Relaxed crystal structures

Ag2Mg2TeO6 (C2/m), relaxed in r2SCAN:
{"group": "C2/m", "cell": {"a": 5.293, "b": 9.196, "c": 6.324, "beta": 99.38}, "sites": [["Ag", "4g", 0, 0.1628, 0], ["Mg", "4h", 0, 0.3369, 0.5], ["Te", "2c", 0, 0, 0.5], ["O", "4i", 0.3358, 0, 0.6591], ["O", "8j", 0.1207, 0.1581, 0.3338]]}

Ra2AgReO6 (Fm-3m), relaxed in r2SCAN:
{"group": "Fm-3m", "cell": {"a": 8.544}, "sites": [["Re", "4a", 0, 0, 0], ["Ag", "4b", 0.5, 0.5, 0.5], ["Ra", "8c", 0.25, 0.25, 0.25], ["O", "24e", 0.2198, 0, 0]]}

AgReO4 (C2/m), relaxed in r2SCAN:
{"group": "C2/m", "cell": {"a": 10.185, "b": 7.199, "c": 7.167, "beta": 134.58}, "sites": [["Ag", "4i", 0.125, 0, 0.3891], ["Re", "4i", 0.3834, 0, 0.1336], ["O", "4i", 0.2055, 0, 0.7939], ["O", "4i", 0.2886, 0, 0.2607], ["O", "8j", 0.0173, 0.3039, 0.2326]]}

Ba2AgReO6 (R-3), relaxed in r2SCAN:
{"group": "R-3", "cell": {"a": 6.053, "c": 14.214}, "sites": [["Re", "3a", 0, 0, 0], ["Ag", "3b", 0, 0, 0.5], ["Ba", "6c", 0, 0, 0.2505], ["O", "18f", 0.2021, 0.2851, 0.0761]]}

Ba2AgReO6 (C2/m), relaxed in r2SCAN:
{"group": "I2/m", "cell": {"a": 6.089, "b": 5.886, "c": 8.394, "beta": 88.88}, "sites": [["Re", "2a", 0, 0, 0], ["Ag", "2c", 0, 0, 0.5], ["Ba", "4i", 0.5031, 0, 0.2496], ["O", "4i", 0.0696, 0, 0.2171], ["O", "8j", 0.2134, 0.2251, -0.0392]]}
